Relaxed structures from a DFT study of the C11b MoSi2(110) / 2.8 C atoms per nm² / C11b MoSi2(110) junction

They can include metastable forms and reference structures, such as a clean host or a free molecule. Learned potentials proposed many of the starting structures, and made any amorphous part.

One of the parted halves (1 C, 20 Mo and 40 Si atoms), relaxed in r2SCAN with the first 24 atoms held:
61
Lattice="9.0347 0 0 4.4961 7.8366 0 0 0 34" pbc="T T F"
Si 1.114 0.645 6.5
Si 5.632 0.645 6.5
Mo 3.383 1.959 6.5
Mo 7.9 1.959 6.5
Si 5.651 3.273 6.5
Si 10.168 3.273 6.5
Si 3.362 4.564 6.5
Si 7.88 4.564 6.5
Mo 5.631 5.877 6.5
Mo 10.148 5.877 6.5
Si 7.899 7.191 6.5
Si 12.417 7.191 6.5
Mo 0 0 8.764
Mo 4.517 0 8.764
Si 2.268 1.314 8.764
Si 6.786 1.314 8.764
Si 4.497 2.604 8.764
Si 9.014 2.604 8.764
Mo 2.248 3.918 8.764
Mo 6.765 3.918 8.764
Si 4.516 5.232 8.764
Si 9.034 5.232 8.764
Si 6.745 6.523 8.764
Si 11.262 6.523 8.764
Si 5.643 0.648 11.033
Si 1.119 0.652 11.028
Mo 3.384 1.959 11.012
Mo 7.903 1.963 11.016
Si 5.65 3.272 11.032
Si 10.163 3.27 11.036
Si 3.364 4.566 11.032
Si 7.886 4.567 11.036
Mo 5.63 5.879 11.012
Mo 10.145 5.874 11.016
Si 7.895 7.185 11.028
Si 12.406 7.189 11.033
Mo 9.026 0.005 13.257
Si 2.274 1.307 13.295
Si 6.789 1.323 13.32
Si 4.511 2.605 13.292
Si 9.02 2.608 13.325
Mo 2.254 3.909 13.271
Mo 6.76 3.929 13.271
Si 4.503 5.233 13.292
Si 9.029 5.23 13.325
Si 6.74 6.531 13.295
Si 11.26 6.515 13.32
Mo 9.023 7.833 13.257
Mo 3.456 1.927 15.431
Mo 5.559 5.912 15.431
Si 1.129 0.612 15.538
Si 5.679 0.592 15.528
Mo 7.959 2.013 15.484
Mo 10.09 5.826 15.484
Si 7.886 7.227 15.539
Si 12.37 7.247 15.527
Si 10.394 3.125 15.627
Si 5.618 3.309 15.562
Si 3.396 4.53 15.562
Si 7.655 4.714 15.625
C 9.023 3.918 16.431

One of the parted halves (1 C, 20 Mo and 40 Si atoms), relaxed in r2SCAN with the first 24 atoms held:
61
Lattice="9.0347 0 0 4.4961 7.8366 0 0 0 34" pbc="T T F"
Si 1.175 0.541 24.751
Si 5.692 0.541 24.751
Mo 3.443 1.855 24.751
Mo 7.961 1.855 24.751
Si 5.712 3.168 24.751
Si 10.229 3.168 24.751
Si 3.423 4.459 24.751
Si 7.94 4.459 24.751
Mo 5.691 5.773 24.751
Mo 10.209 5.773 24.751
Si 7.96 7.087 24.751
Si 12.477 7.087 24.751
Si 2.329 1.209 27.015
Si 6.846 1.209 27.015
Si 4.558 2.5 27.015
Si 9.075 2.5 27.015
Mo 2.309 3.814 27.015
Mo 6.826 3.814 27.015
Si 4.577 5.128 27.015
Si 9.095 5.128 27.015
Si 6.806 6.418 27.015
Si 11.323 6.418 27.015
Mo 4.557 7.732 27.015
Mo 9.074 7.732 27.015
C 6.817 7.731 17.085
Si 2.313 1.478 17.89
Si 6.825 6.148 17.89
Si 6.872 1.14 17.987
Si 4.546 2.545 17.953
Si 9.054 2.529 17.977
Si 4.593 5.081 17.953
Si 9.12 5.097 17.976
Si 11.302 6.486 17.987
Mo 9.001 7.707 18.031
Mo 4.633 7.756 18.031
Mo 6.821 3.734 18.084
Mo 2.318 3.893 18.084
Si 1.182 0.544 20.19
Si 5.686 0.542 20.195
Mo 3.44 1.864 20.244
Si 5.707 3.156 20.223
Si 10.227 3.177 20.22
Si 7.946 4.45 20.22
Si 3.431 4.47 20.223
Mo 5.699 5.762 20.244
Si 7.957 7.083 20.19
Si 12.487 7.084 20.195
Mo 7.962 1.844 20.258
Mo 10.212 5.782 20.258
Si 2.324 1.206 22.479
Si 6.84 1.201 22.482
Si 4.561 2.5 22.483
Si 9.083 2.5 22.487
Mo 2.31 3.815 22.503
Mo 6.827 3.812 22.503
Si 4.576 5.127 22.483
Si 9.088 5.127 22.487
Si 6.812 6.422 22.479
Si 11.332 6.426 22.482
Mo 4.562 7.733 22.499
Mo 9.07 7.731 22.499

One of the parted halves (2 C, 20 Mo and 40 Si atoms), relaxed in r2SCAN with the first 24 atoms held:
62
Lattice="9.0347 0 0 4.4961 7.8366 0 0 0 34" pbc="T T F"
Si 1.114 0.645 6.5
Si 5.632 0.645 6.5
Mo 3.383 1.959 6.5
Mo 7.9 1.959 6.5
Si 5.651 3.273 6.5
Si 10.168 3.273 6.5
Si 3.362 4.564 6.5
Si 7.88 4.564 6.5
Mo 5.631 5.877 6.5
Mo 10.148 5.877 6.5
Si 7.899 7.191 6.5
Si 12.417 7.191 6.5
Mo 0 0 8.764
Mo 4.517 0 8.764
Si 2.268 1.314 8.764
Si 6.786 1.314 8.764
Si 4.497 2.604 8.764
Si 9.014 2.604 8.764
Mo 2.248 3.918 8.764
Mo 6.765 3.918 8.764
Si 4.516 5.232 8.764
Si 9.034 5.232 8.764
Si 6.745 6.523 8.764
Si 11.262 6.523 8.764
Si 1.12 0.65 11.031
Si 5.637 0.65 11.031
Mo 3.387 1.96 11.015
Mo 7.904 1.96 11.016
Si 5.65 3.272 11.033
Si 10.168 3.273 11.033
Si 3.361 4.566 11.033
Si 7.879 4.566 11.033
Mo 5.625 5.879 11.016
Mo 10.142 5.879 11.015
Si 7.892 7.189 11.031
Si 12.41 7.189 11.031
Mo 4.515 0.002 13.269
Mo 9.033 0.003 13.269
Si 2.272 1.314 13.305
Si 6.79 1.313 13.306
Si 4.506 2.613 13.301
Si 9.024 2.613 13.301
Mo 6.763 3.921 13.269
Mo 11.281 3.921 13.268
Si 4.504 5.228 13.301
Si 9.021 5.228 13.301
Si 6.736 6.528 13.306
Si 11.254 6.528 13.305
Si 1.144 0.574 15.544
Si 5.659 0.574 15.544
Mo 3.492 1.99 15.465
Mo 8.01 1.99 15.466
Mo 5.515 5.853 15.467
Mo 10.033 5.853 15.465
Si 7.866 7.271 15.543
Si 12.382 7.271 15.543
Si 5.832 3.062 15.593
Si 10.348 3.064 15.59
Si 3.176 4.781 15.588
Si 7.693 4.782 15.589
C 4.504 3.924 16.398
C 9.021 3.924 16.399

One of the parted halves (20 Mo and 40 Si atoms), relaxed in r2SCAN with the first 24 atoms held:
60
Lattice="9.0347 0 0 4.4961 7.8366 0 0 0 34" pbc="T T F"
Si 1.175 0.541 24.751
Si 5.692 0.541 24.751
Mo 3.443 1.855 24.751
Mo 7.961 1.855 24.751
Si 5.712 3.168 24.751
Si 10.229 3.168 24.751
Si 3.423 4.459 24.751
Si 7.94 4.459 24.751
Mo 5.691 5.773 24.751
Mo 10.209 5.773 24.751
Si 7.96 7.087 24.751
Si 12.477 7.087 24.751
Si 2.329 1.209 27.015
Si 6.846 1.209 27.015
Si 4.558 2.5 27.015
Si 9.075 2.5 27.015
Mo 2.309 3.814 27.015
Mo 6.826 3.814 27.015
Si 4.577 5.128 27.015
Si 9.095 5.128 27.015
Si 6.806 6.418 27.015
Si 11.323 6.418 27.015
Mo 4.557 7.732 27.015
Mo 9.074 7.732 27.015
Si 2.341 1.219 17.969
Si 6.858 1.219 17.969
Si 4.543 2.494 17.968
Si 9.06 2.494 17.969
Si 4.588 5.137 17.97
Si 9.106 5.137 17.969
Si 6.791 6.413 17.97
Si 11.308 6.412 17.969
Mo 2.307 3.816 18.057
Mo 6.824 3.816 18.057
Mo 4.555 7.734 18.057
Mo 9.072 7.734 18.057
Si 1.17 0.541 20.204
Si 5.688 0.541 20.204
Mo 3.442 1.856 20.25
Mo 7.96 1.856 20.25
Si 5.714 3.172 20.204
Si 10.231 3.172 20.205
Si 3.418 4.459 20.205
Si 7.936 4.459 20.205
Mo 10.207 5.775 20.25
Si 7.962 7.09 20.205
Si 12.479 7.09 20.205
Mo 5.69 5.775 20.25
Si 2.322 1.206 22.485
Si 6.84 1.206 22.485
Si 4.563 2.504 22.485
Si 9.081 2.504 22.485
Mo 2.308 3.814 22.499
Mo 6.826 3.814 22.499
Si 4.57 5.124 22.485
Si 9.088 5.125 22.485
Si 6.812 6.423 22.485
Si 11.329 6.423 22.484
Mo 4.556 7.733 22.499
Mo 9.074 7.733 22.499

One of the parted halves (2 C, 20 Mo and 39 Si atoms), relaxed in r2SCAN with the first 24 atoms held:
61
Lattice="9.0347 0 0 4.4961 7.8366 0 0 0 34" pbc="T T F"
Si 1.114 0.645 6.5
Si 5.632 0.645 6.5
Mo 3.383 1.959 6.5
Mo 7.9 1.959 6.5
Si 5.651 3.273 6.5
Si 10.168 3.273 6.5
Si 3.362 4.564 6.5
Si 7.88 4.564 6.5
Mo 5.631 5.877 6.5
Mo 10.148 5.877 6.5
Si 7.899 7.191 6.5
Si 12.417 7.191 6.5
Mo 0 0 8.764
Mo 4.517 0 8.764
Si 2.268 1.314 8.764
Si 6.786 1.314 8.764
Si 4.497 2.604 8.764
Si 9.014 2.604 8.764
Mo 2.248 3.918 8.764
Mo 6.765 3.918 8.764
Si 4.516 5.232 8.764
Si 9.034 5.232 8.764
Si 6.745 6.523 8.764
Si 11.262 6.523 8.764
Si 1.123 0.648 11.034
Si 5.637 0.651 11.033
Mo 3.388 1.953 11.013
Mo 7.896 1.958 11.006
Si 5.642 3.267 11.039
Si 10.164 3.273 11.042
Si 3.368 4.565 11.023
Si 7.883 4.57 11.031
Mo 5.626 5.874 11.023
Mo 10.144 5.888 11.005
Si 7.89 7.187 11.038
Si 12.412 7.19 11.031
Mo 11.259 3.9 13.223
Mo 9.038 0.01 13.27
Si 2.274 1.319 13.318
Si 6.777 1.318 13.307
Si 4.498 2.638 13.335
Si 9.009 2.6 13.273
Mo 6.781 3.919 13.263
Si 4.518 5.227 13.318
Si 9.03 5.226 13.298
Si 6.743 6.526 13.333
Si 11.273 6.513 13.28
Mo 9.011 7.83 13.278
Mo 7.912 1.966 15.441
Mo 10.259 5.869 15.431
Si 5.605 0.675 15.532
Mo 3.374 2.049 15.456
Si 10.134 3.234 15.481
Si 7.836 4.578 15.546
Mo 5.567 5.862 15.483
Si 12.41 7.27 15.54
Si 1.114 0.638 15.567
Si 5.681 3.28 15.624
Si 7.942 7.194 15.565
C 2.734 4.203 15.899
C 3.362 5.419 16.06

One of the parted halves (20 Mo and 41 Si atoms), relaxed in r2SCAN with the first 24 atoms held:
61
Lattice="9.0347 0 0 4.4961 7.8366 0 0 0 34" pbc="T T F"
Si 1.175 0.541 24.751
Si 5.692 0.541 24.751
Mo 3.443 1.855 24.751
Mo 7.961 1.855 24.751
Si 5.712 3.168 24.751
Si 10.229 3.168 24.751
Si 3.423 4.459 24.751
Si 7.94 4.459 24.751
Mo 5.691 5.773 24.751
Mo 10.209 5.773 24.751
Si 7.96 7.087 24.751
Si 12.477 7.087 24.751
Si 2.329 1.209 27.015
Si 6.846 1.209 27.015
Si 4.558 2.5 27.015
Si 9.075 2.5 27.015
Mo 2.309 3.814 27.015
Mo 6.826 3.814 27.015
Si 4.577 5.128 27.015
Si 9.095 5.128 27.015
Si 6.806 6.418 27.015
Si 11.323 6.418 27.015
Mo 4.557 7.732 27.015
Mo 9.074 7.732 27.015
Si 4.569 3.815 16.265
Si 4.58 2.266 17.918
Si 4.553 5.364 17.919
Si 2.34 1.165 17.958
Si 6.864 1.181 17.992
Si 9.061 2.552 18.014
Mo 2.324 3.842 17.99
Mo 6.811 3.788 17.99
Si 9.109 5.077 18.013
Si 11.305 6.449 17.991
Si 6.794 6.465 17.958
Mo 9.072 7.654 18.096
Mo 4.558 7.812 18.097
Si 5.697 0.532 20.228
Si 1.179 0.556 20.224
Mo 3.448 1.856 20.233
Si 5.71 3.17 20.164
Si 10.238 3.172 20.199
Si 3.424 4.459 20.165
Si 7.931 4.457 20.199
Mo 5.686 5.773 20.234
Si 7.956 7.073 20.224
Si 12.472 7.097 20.228
Mo 7.956 1.866 20.268
Mo 10.213 5.763 20.268
Si 2.327 1.209 22.486
Si 6.838 1.211 22.492
Si 4.564 2.506 22.474
Si 9.083 2.508 22.484
Mo 2.314 3.812 22.499
Mo 6.821 3.816 22.499
Si 4.571 5.122 22.475
Si 9.086 5.12 22.484
Si 6.808 6.419 22.486
Si 11.332 6.418 22.491
Mo 4.559 7.732 22.502
Mo 9.071 7.733 22.502
